Relaxed crystal structures

Sc2PbH2 (P63/mmc), relaxed in r2SCAN:
{"group": "P6_3/mmc", "cell": {"a": 3.479, "c": 14.544}, "sites": [["Sc", "4f", "1/3", "2/3", 0.0856], ["Pb", "2b", 0, 0, 0.25], ["H", "4f", "1/3", "2/3", 0.5543]]}

Sc2PbH2 (I4/mmm), relaxed in r2SCAN:
{"group": "I4/mmm", "cell": {"a": 3.762, "c": 10.163}, "sites": [["Sc", "4e", 0, 0, 0.3408], ["Pb", "2a", 0, 0, 0], ["H", "4d", 0, 0.5, 0.25]]}

Hf2PdH2 (I4/mmm), relaxed in r2SCAN:
{"group": "I4/mmm", "cell": {"a": 3.2, "c": 12.172}, "sites": [["Hf", "4e", 0, 0, 0.3576], ["Pd", "2a", 0, 0, 0], ["H", "4d", 0, 0.5, 0.25]]}

Ti2CuH2 (I4/mmm), relaxed in r2SCAN:
{"group": "I4/mmm", "cell": {"a": 3.13, "c": 10.185}, "sites": [["Ti", "4e", 0, 0, 0.3557], ["Cu", "2a", 0, 0, 0], ["H", "4d", 0, 0.5, 0.25]]}

Ta2MoH2 (I4/mmm), relaxed in r2SCAN:
{"group": "I4/mmm", "cell": {"a": 3.221, "c": 11.008}, "sites": [["Ta", "4e", 0, 0, 0.3561], ["Mo", "2a", 0, 0, 0], ["H", "4d", 0, 0.5, 0.25]]}

Ta2MoH2 (C2/c), relaxed in r2SCAN:
{"group": "C2/c", "cell": {"a": 10.578, "b": 3.388, "c": 6.642, "beta": 108.21}, "sites": [["Ta", "8f", 0.3422, -0.0079, 0.1715], ["Mo", "4a", 0, 0, 0], ["H", "8f", 0.1683, 0.2208, 0.0817]]}

Ta2MoH2 (C2/m), relaxed in r2SCAN:
{"group": "C2/m", "cell": {"a": 10.526, "b": 3.334, "c": 3.389, "beta": 108.34}, "sites": [["Ta", "4i", 0.3419, 0, 0.3271], ["Mo", "2a", 0, 0, 0], ["H", "4i", 0.1687, 0, 0.3994]]}

Ta2MoH2 (Imm2), relaxed in r2SCAN:
{"group": "Imm2", "cell": {"a": 3.332, "b": 10.043, "c": 3.38}, "sites": [["Ta", "4d", 0, 0.3417, 0], ["Mo", "2a", 0, 0, -0.0166], ["H", "4d", 0, 0.1679, 0.2207]]}

Ta2WH2 (Imm2), relaxed in r2SCAN:
{"group": "Imm2", "cell": {"a": 3.333, "b": 10.054, "c": 3.382}, "sites": [["Ta", "4d", 0, 0.3418, 0], ["W", "2a", 0, 0, -0.0151], ["H", "4d", 0, 0.168, 0.2235]]}

Ta2MoH2 (C2/m), relaxed in PBEsol:
{"group": "C2/m", "cell": {"a": 10.484, "b": 3.317, "c": 3.359, "beta": 108.28}, "sites": [["Ta", "4i", 0.3424, 0, 0.3244], ["Mo", "2a", 0, 0, 0], ["H", "4i", 0.1687, 0, 0.3971]]}

Ta2MoH2 (C2), relaxed in PBEsol:
{"group": "C2", "cell": {"a": 3.342, "b": 14.121, "c": 2.912, "beta": 125.79}, "sites": [["Ta", "2a", 0, 0, 0], ["Ta", "2a", 0, 0.3233, 0], ["Mo", "2a", 0, 0.6702, 0], ["H", "2b", 0, 0.4114, 0.5], ["H", "2b", 0, 0.589, 0.5]]}
